Relaxed structures: amorphous Si67B19Al8Ca6 oxide

A learned potential made each cell by melting and quenching, and DFT then relaxed it at 0 K.

A cell of the glass, with its volume free (Al3B7Ca2O65Si24), relaxed in r2SCAN+rVV10:
101
Lattice="10.9923 0 0 0 10.9923 0 0 0 10.9923" pbc="T T T"
O 7.134 1.577 0.336
Si 10.959 7.066 0.359
Si 2.722 7.798 0.57
O 6.362 10.06 0.556
O 1.527 6.701 0.661
B 0.7 0.814 0.862
Al 6.02 2.725 0.912
B 1.604 3.754 0.869
O 10.524 8.526 0.917
Si 3.581 0.783 1.019
O 4.043 6.931 0.989
O 10.106 5.922 1.093
O 1.986 1.147 1.166
O 7.922 8.402 1.24
B 6.665 8.939 1.224
O 4.494 2.06 1.437
O 0.348 3.684 1.411
O 2.721 4.111 1.462
O 2.322 8.986 1.556
O 10.724 1.123 1.765
B 5.02 7.109 1.984
O 5.695 8.295 1.954
Si 9.31 8.773 1.96
Si 10.469 4.779 2.2
O 3.863 10.816 2.344
O 6.569 3.307 2.52
O 9.25 10.218 2.64
O 9.069 4.156 2.651
O 5.221 6.124 2.859
Si 2.886 9.672 2.92
Si 9.809 0.692 2.999
O 8.532 1.64 3.164
O 9.581 7.739 3.157
Si 7.993 3.148 3.293
O 0.28 5.335 3.518
Ca 4.6 2.727 3.747
O 3.617 8.407 3.716
O 1.713 10.274 3.83
O 10.674 0.771 4.374
Al 6 6.153 4.389
O 7.701 6.325 4.378
Si 8.897 7.378 4.553
B 4.537 8.832 4.626
O 7.82 3.489 4.874
Si 0.966 0.056 5.046
O 5.51 1.242 5.036
O 4.443 10.115 5.007
Si 0.063 5.531 5.116
O 5.596 7.977 5.058
O 5.392 4.741 5.241
O 8.238 8.701 5.236
B 5.493 0.003 5.428
O 10.14 6.827 5.434
O 10.202 4.284 5.691
O 1.937 1.124 5.796
O 1.473 5.657 5.92
Si 6.837 8.756 6.027
O 3.593 3.106 6.117
Si 8.672 3.985 6.145
O 0.441 9.937 6.091
O 6.438 10.289 6.204
Si 4.692 4.222 6.603
O 7.96 5.274 6.894
Si 2.72 1.96 6.965
O 3.888 5.515 7.151
Si 2.362 6.035 7.22
O 8.807 2.813 7.258
O 6.893 7.749 7.272
O 2.474 7.612 7.427
Si 0.149 9.678 7.65
O 5.604 3.663 7.844
O 10.303 8.293 7.772
O 3.721 1.181 7.893
O 1.589 2.766 7.851
Si 7.525 6.433 7.961
O 4.191 9.512 8.248
O 10.229 10.836 8.292
Si 2.834 8.76 8.532
O 1.524 9.706 8.492
O 1.82 5.3 8.579
Si 9.197 3.146 8.794
O 10.489 4.143 8.829
B 9.993 7.442 8.781
Si 1.087 3.871 8.919
O 8.791 6.819 8.86
Al 4.568 0.083 8.958
O 6.371 5.848 8.955
O 6.289 0.258 9.192
Si 6.353 4.227 9.196
O 7.882 3.809 9.441
O 9.629 1.919 9.694
Si 9.959 0.355 9.799
O 10.905 7.17 9.751
O 2.923 8.062 10.003
O 1.664 3.571 10.408
O 8.653 10.613 10.401
O 3.874 0.205 10.569
Si 7.101 0.166 10.568
O 5.554 3.883 10.572
O 0.336 0.231 10.667
Ca 3.547 5.024 10.694

A cell of the glass, with its volume free (Al3B7Ca2O65Si24), relaxed in r2SCAN+rVV10:
101
Lattice="11.2873 0 0 0 11.2873 0 0 0 11.2873" pbc="T T T"
Al 9.336 9.414 0.105
O 9.714 0.079 0.155
Si 1.986 2.523 0.193
O 0.583 1.798 0.346
O 3.073 1.314 0.382
O 5.614 10.749 0.405
Al 0.256 0.114 0.513
Si 6.307 3.134 0.761
O 7.897 8.931 0.878
O 10.715 8.884 1.023
O 7.723 2.392 1.124
O 10.002 3.755 1.078
B 4.154 1.233 1.181
O 5.108 2.178 1.164
O 2.207 3.55 1.413
O 6.207 4.447 1.668
O 3.751 5.31 1.743
B 5.252 10.593 1.73
O 5.853 7.037 1.914
Si 8.944 2.997 2.009
O 4.273 0.206 2.135
B 2.655 4.605 2.131
Al 6.939 8.361 2.197
O 0.712 10.803 2.153
Si 5.275 5.621 2.278
Si 0.27 9.211 2.311
O 1.545 8.214 2.543
O 5.776 9.716 2.6
O 9.662 1.932 3.08
O 8.348 3.911 3.237
O 1.937 4.88 3.281
B 2.484 8.399 3.526
O 10.605 9.006 3.617
O 3.358 7.364 3.821
O 7.574 8.065 3.825
O 5.172 5.466 3.914
Ca 1.731 0.295 4.18
O 2.629 9.574 4.178
Si 9.013 2.852 4.303
O 9.457 6.271 4.639
Ca 4.754 9.943 4.638
Si 4.127 6.322 4.785
Si 1.778 4.714 4.864
B 10.332 9.4 4.871
Si 8.462 7.526 5.023
O 7.929 1.999 5.137
O 1.598 3.126 5.243
O 10.078 3.639 5.213
O 3.771 0.593 5.32
O 11.042 10.484 5.378
O 0.527 5.524 5.496
Si 10.233 5.223 5.605
O 3.108 5.325 5.562
O 9.394 8.763 5.62
O 4.888 7.218 5.901
O 5.491 2.462 6.11
O 7.324 4.327 6.089
Si 7.05 2.751 6.296
O 7.61 6.961 6.325
O 0.915 1.004 6.539
Si 4.273 1.484 6.554
Si 1.564 2.481 6.751
Si 11.104 11.12 6.891
Si 7.896 5.527 7.031
O 5.018 9.47 6.991
O 9.535 5.368 7.08
O 3.092 2.375 7.22
O 9.715 0.538 7.287
Si 4.578 7.915 7.313
O 7.215 10.897 7.317
O 7.654 2.173 7.696
O 3.022 7.728 7.705
O 4.819 0.61 7.815
O 0.737 3.349 7.812
O 0.341 10.044 7.933
Si 5.744 10.603 7.942
Si 8.261 0.685 7.966
O 7.156 5.246 8.422
O 5.475 7.455 8.556
O 1.71 5.599 8.688
Si 2.294 7.066 9.027
Si 1.114 4.185 9.162
O 5.902 10.157 9.447
O 1.128 8.055 9.476
Si 0.219 9.418 9.468
O 8.348 0.37 9.551
O 9.95 9.122 9.776
O 11.053 4.413 10.007
Si 7.034 4.911 9.989
O 2.145 3.322 10.071
O 3.483 6.814 10.125
Si 5.06 7.194 10.117
O 9.52 2.252 10.257
B 9.195 0.936 10.47
O 6.308 3.521 10.46
O 8.549 4.791 10.529
O 0.873 10.507 10.455
O 6.101 6.078 10.615
B 5.607 9.799 10.72
Si 9.795 3.776 10.755
O 5.19 8.54 10.998

A cell of the glass, with its volume free (Al3B7Ca2O65Si24), relaxed in r2SCAN+rVV10:
101
Lattice="11.3313 0 0 0 11.3313 0 0 0 11.3313" pbc="T T T"
B 2.892 7.339 0.034
O 8.466 9.504 0.067
O 4.942 11.237 0.218
O 4.557 4.609 0.408
Si 6.162 4.646 0.643
O 4.168 7.463 0.557
O 11.254 9.663 0.597
O 7.484 0.272 0.671
B 8.488 10.682 0.726
Si 1.766 1.231 0.942
O 6.828 6.051 1.136
B 10.889 10.845 1.125
O 9.927 4.131 1.235
O 0.301 0.627 1.324
O 9.549 11.092 1.494
O 2.82 0.186 1.562
O 1.949 2.676 1.626
O 6.55 3.497 1.732
Si 4.305 10.926 1.674
Ca 8.793 2.191 1.794
Si 4.228 7.807 2.147
O 4.255 9.421 2.223
O 5.285 0.331 2.729
Si 6.958 6.516 2.676
B 2.401 3.178 2.827
O 2.903 7.163 2.77
O 2.679 4.495 2.874
O 5.535 7.247 2.932
O 8.247 7.52 2.963
Ca 9.942 5.19 3.194
O 0.536 6.042 3.25
Si 2.087 5.906 3.437
Al 6.499 3.707 3.496
O 7.406 5.233 3.572
O 9.709 2.956 3.679
O 6.861 2.012 3.887
O 2.562 2.294 3.87
Si 5.798 0.847 4.15
O 8.888 9.739 4.338
Si 8.409 8.177 4.449
O 5.149 4.05 4.481
B 8.387 10.94 4.699
O 9.117 0.688 4.861
O 6.846 10.939 4.864
O 2.571 5.926 5.003
O 6.895 8.25 5.031
O 4.508 1.009 5.096
Si 9.659 2.253 5.1
Si 3.11 1.867 5.332
O 9.393 7.275 5.356
O 11.069 2.292 5.895
Si 6.381 9.526 5.866
O 8.564 3.022 6.012
O 4.788 9.55 6.001
O 1.993 1.031 6.146
Si 4.938 3.849 6.051
Si 2.068 6.82 6.227
O 0.489 6.954 6.179
O 2.788 8.303 6.157
O 3.49 3.141 6.26
O 6.031 2.795 6.643
B 4.061 8.516 6.579
Si 10.399 7.511 6.657
O 5.051 5.22 6.884
Si 0.67 1.518 6.994
O 10.422 9.056 6.995
Si 7.533 2.515 7.14
O 7.306 9.663 7.118
O 7.8 0.988 7.526
O 4.692 7.715 7.509
O 11.109 0.356 7.599
O 2.62 6.127 7.593
Si 4.227 6.178 7.873
O 10.015 6.611 7.956
O 1.181 2.464 8.224
Al 10.789 10.162 8.25
Al 7.683 10.818 8.315
O 7.788 3.414 8.447
O 9.158 10.156 9.188
O 4.484 5.732 9.39
O 0.64 9.702 9.405
Si 9.866 6.776 9.562
O 6.578 10.69 9.619
Si 1.464 2.795 9.776
O 8.647 7.847 9.771
O 2.769 3.749 9.905
Si 7.501 3.078 9.974
B 8.734 9.149 10.115
O 9.6 5.321 10.174
O 6.447 1.877 10.301
O 0.16 3.505 10.421
O 11.11 7.445 10.379
Si 3.56 5.005 10.52
O 6.868 4.414 10.562
O 1.797 1.454 10.665
O 8.942 2.768 10.701
Si 0.625 8.8 10.712
Si 6.299 0.345 10.821
Si 10.07 4.005 10.993
O 2.452 6.107 10.977
O 2.107 8.441 11.245

A cell of the glass, with its volume free (Al3B7Ca2O65Si24), relaxed in r2SCAN+rVV10:
101
Lattice="11.0422 0 0 0 11.0422 0 0 0 11.0422" pbc="T T T"
O 2.423 2.419 -0.001
O 10.683 1.612 0.249
O 7.897 3.444 0.241
Si 0.383 5.593 0.329
O 3.775 6.689 0.296
B 5.164 8.943 0.417
O 8.343 7.699 0.48
Si 3.862 2.624 0.663
O 10.825 4.157 0.683
O 6.2 5.951 0.966
O 4.099 4.207 1.127
Si 4.619 5.698 1.28
Si 10.647 2.686 1.415
Si 7.8 2.974 1.734
O 0.681 6.458 1.687
O 5.107 8.734 1.752
O 6.795 1.692 2.034
O 4.064 1.811 2.073
O 9.297 2.534 2.267
O 0.86 2.508 2.421
O 4.514 6.361 2.78
Si 5.425 1.578 2.903
O 7.415 4.117 2.883
Si 5.308 7.758 3.008
Si 0.718 7.134 3.125
O 0.588 8.744 3.066
O 6.893 7.528 3.338
O 5.283 0.117 3.615
O 2.804 10.091 3.76
O 0.55 0.259 3.882
Si 0.831 1.86 3.879
O 5.613 2.718 4.053
O 2.05 6.76 4.064
Si 1.245 9.87 4.071
Si 6.868 3.696 4.341
O 10.768 6.347 4.267
O 4.839 8.619 4.298
Si 4.29 10.143 4.377
B 7.399 8.073 4.472
O 7.987 9.307 4.506
O 2.241 2.306 4.565
O 10.642 2.538 4.683
O 6.296 4.954 5.179
Si 1.099 6.07 5.205
O 8.073 3.06 5.273
O 9.011 0.598 5.409
Si 9.378 2.172 5.603
O 1.001 9.292 5.579
O 1.448 4.614 5.693
O 7.353 7.326 5.659
Si 8.231 10.296 5.777
Si 2.241 3.192 5.921
O 4.257 10.547 5.947
Si 6.21 6.195 6.173
O 4.704 6.74 6.318
O 5.307 1.831 6.362
B 1.541 8.327 6.381
O 3.68 3.554 6.506
O 0.83 7.074 6.494
O 6.841 10.667 6.497
Si 5.381 0.292 6.794
Ca 9.441 6.879 6.826
O 9.201 9.377 6.762
O 1.341 2.309 6.919
O 2.757 8.406 6.912
O 9.951 2.416 7.133
B 4.776 2.91 7.053
Si 4.042 7.613 7.537
B 0.209 2.341 7.673
O 6.718 5.929 7.656
O 8.903 5.114 8.103
O 5.075 8.687 8.072
O 5.309 3.245 8.231
Si 9.742 9.587 8.293
O 5.147 0.346 8.421
O 0.311 9.394 8.39
B 7.727 5.612 8.529
O 3.484 6.584 8.679
O 9.304 11.032 8.845
O 0.316 2.33 9.002
O 9.175 8.173 8.96
B 7.956 0.232 9.202
O 7.517 1.526 9.153
Al 5.783 1.919 9.269
Al 5.539 9.796 9.316
O 7.227 10.198 9.5
Ca 9.191 3.137 9.569
O 7.497 5.972 9.818
Si 0.957 9.418 9.943
Si 2.744 6.758 10.105
O 2.014 8.207 10.087
O 1.519 10.862 10.193
Al 1.13 1.501 10.36
O 1.682 5.561 10.41
O 10.326 6.384 10.496
Si 9.615 7.825 10.535
O 5.978 8.129 10.612
O 5.049 2.156 10.757
O 4.597 9.945 10.793
O 10.687 8.997 10.879
Si 6.996 6.909 11.002

A cell of the glass, with its volume free (Al2B6Ca3O63Si24), relaxed in r2SCAN+rVV10:
98
Lattice="11.2521 0 0 0 11.2521 0 0 0 11.2521" pbc="T T T"
O 8.14 1.386 0.502
O 1.096 6.73 0.877
O 3.659 7.346 0.864
Si 5.25 7.328 0.865
O 7.994 6.117 0.961
B 10.87 6.595 1.144
O 6.048 8.733 1.077
Si 10.114 9.287 1.258
O 10.223 7.757 1.631
O 8.584 9.82 1.584
O 10.4 1.104 1.708
Si 8.967 1.83 1.809
Si 2.369 6.994 1.824
O 9.423 3.373 1.857
O 10.63 5.581 2.078
O 5.753 6.364 2.138
O 0.011 10.045 2.085
Si 7.18 9.269 2.161
Si 7.41 6.432 2.401
O 2.295 8.472 2.541
O 2.844 5.615 2.616
Si 0.013 0.256 2.749
O 0.869 3.522 2.746
Si 10.64 4.124 2.675
O 3.502 10.584 2.685
O 3.451 2.344 2.772
O 1.471 0.778 3.01
O 7.56 7.928 3.01
O 8.045 1.434 3.084
Al 2.516 3.844 3.136
B 3.224 9.306 3.082
O 6.554 10.452 3.055
Si 3.043 0.841 3.249
O 7.749 5.379 3.546
Si 7.225 0.372 3.98
Ca 4.587 6.081 4.078
O 3.981 8.64 4.101
O 10.533 0.361 4.181
O 10.075 4.19 4.213
O 0.83 7.049 4.491
O 10.085 9.068 4.479
Si 8.938 5.214 4.685
O 3.431 0.694 4.824
O 6.047 1.146 4.759
O 3.123 4.252 4.81
Si 10.748 7.691 5.04
O 9.493 6.656 5.078
Si 9.776 10.535 5.09
O 8.198 10.893 5.052
B 3.726 8.479 5.447
Si 4.743 1.012 5.707
O 5.416 4.712 5.801
O 8.135 4.545 5.902
O 4.137 7.263 5.987
Si 4.002 3.904 6.147
O 3.178 9.42 6.249
Ca 1.559 6.105 6.376
O 4.429 2.405 6.452
O 11.153 8.044 6.641
O 10.381 10.603 6.58
Si 6.813 5.033 6.663
O 4.995 11.162 6.847
O 6.757 6.619 6.908
O 11.151 4.692 6.987
B 10.976 3.512 7.309
O 3.149 4.494 7.379
Al 5.248 7.293 7.434
Si 10.836 9.371 7.532
Si 4.07 10.014 7.524
O 10.82 2.281 7.647
O 6.765 4.063 7.929
O 5.022 8.857 8.084
O 9.562 9.032 8.442
O 0.874 9.816 8.376
B 3.18 5.43 8.522
O 4.696 5.973 8.477
O 2.162 6.329 8.495
O 3.062 10.662 8.591
B 1.708 10.86 8.676
O 1.276 0.834 9.059
Si 0.066 1.889 9.251
O 7.793 2.282 9.445
Si 7.28 3.815 9.43
O 8.287 5.052 9.831
O 10.062 1.077 9.862
O 0.431 3.265 9.9
O 3.379 4.826 9.944
Si 8.968 9.298 9.903
O 8.066 10.694 9.917
Si 4.932 5.296 9.987
Si 8.495 1.012 10.22
Ca 1.033 5.325 10.19
O 5.907 4.043 10.288
O 8.265 7.845 10.281
Si 8.713 6.331 10.775
O 5.606 6.553 10.758
O 10.226 9.535 10.911
O 10.318 6.246 11.002

A cell of the glass, with its volume free (Al3B7Ca2O65Si24), relaxed in r2SCAN+rVV10:
101
Lattice="10.8825 0 0 0 10.8825 0 0 0 10.8825" pbc="T T T"
O 10.014 1.575 0.115
O 6.463 9.52 0.089
O 4.171 8.338 0.302
O 6.747 1.325 0.389
Si 6.647 2.962 0.443
Si 9.366 8.853 0.417
O 3.419 2.185 0.54
O 8.181 3.477 0.52
Si 1.868 4.671 0.501
Si 5.748 8.112 0.52
Si 2.997 0.62 0.842
O 1.397 6.205 0.787
O 8.478 7.546 0.754
O 9.649 5.499 0.878
Si 1.362 7.798 0.943
Si 7.101 10.72 1.038
O 0.828 3.597 1.106
O 8.73 10.203 1.072
O 10.756 8.499 1.23
O 1.439 0.595 1.338
Al 0.317 1.965 1.341
O 3.257 4.417 1.322
B 9.071 6.557 1.511
B 3.363 3.071 1.593
O 5.904 3.356 1.841
O 3.943 10.806 1.879
O 6.112 7.994 2.077
O 2.093 8.337 2.285
O 6.61 10.696 2.55
O 3.175 2.563 2.843
O 5.409 5.861 2.751
Ca 0.133 10.181 2.807
O 10.565 1.566 2.928
O 9.109 6.701 2.853
B 5.994 7.07 3.043
Si 5.905 4.366 3.117
Al 4.996 10.546 3.214
O 7.421 4.612 3.635
Si 2.779 8.587 3.753
O 4.305 8.992 3.771
B 9.783 6.312 3.981
Si 4.019 2.375 4.223
O 4.991 3.685 4.24
B 8.543 4.142 4.187
O 4.764 0.979 4.341
O 8.705 2.786 4.333
O 6.534 7.288 4.266
O 1.841 9.918 4.289
Si 9.965 1.796 4.384
O 9.578 5.041 4.53
O 10.599 7.258 4.518
O 2.31 7.37 4.733
O 9.667 0.216 4.835
O 7.766 9.258 4.976
B 7.31 7.953 5.131
O 0.137 2.532 5.393
O 2.88 2.489 5.377
Si 0.942 7.275 5.675
Si 8.612 10.33 5.862
Si 1.856 10.008 5.956
Si 1.543 2.174 6.165
O 7.652 7.198 6.25
O 3.387 9.757 6.295
O 0.907 8.774 6.394
O 1.389 0.582 6.492
O 7.845 0.693 6.574
O 7.908 4.066 6.647
O 0.715 6.07 6.643
O 5.596 3.041 6.692
B 6.759 3.566 6.689
Ca 10.202 4.478 6.978
O 5.594 8.482 6.974
O 9.294 9.496 7.091
O 1.454 3.229 7.408
Si 4.504 9.604 7.441
Si 6.658 7.39 7.522
O 5.116 0.151 7.756
Al 5.191 1.868 7.999
Si 8.022 1.128 8.16
O 6.04 6.025 8.18
O 9.54 1.768 8.303
O 3.686 2.471 8.596
O 3.745 8.838 8.65
Si 8.687 9.263 8.583
O 6.849 2.074 8.651
O 7.589 8.087 8.65
Si 2.241 3.037 8.883
O 8.017 10.656 9.034
O 1.145 1.968 9.485
Si 10.425 2.211 9.607
O 10.14 3.868 9.594
O 8.093 5.401 9.598
Si 6.463 5.504 9.685
O 9.767 8.931 9.74
O 2.132 4.395 9.782
Si 3.24 9.128 10.129
O 5.953 4.031 10.222
O 3.155 10.725 10.307
O 1.789 8.481 10.44
Si 9.048 4.561 10.589
O 6.052 6.695 10.683
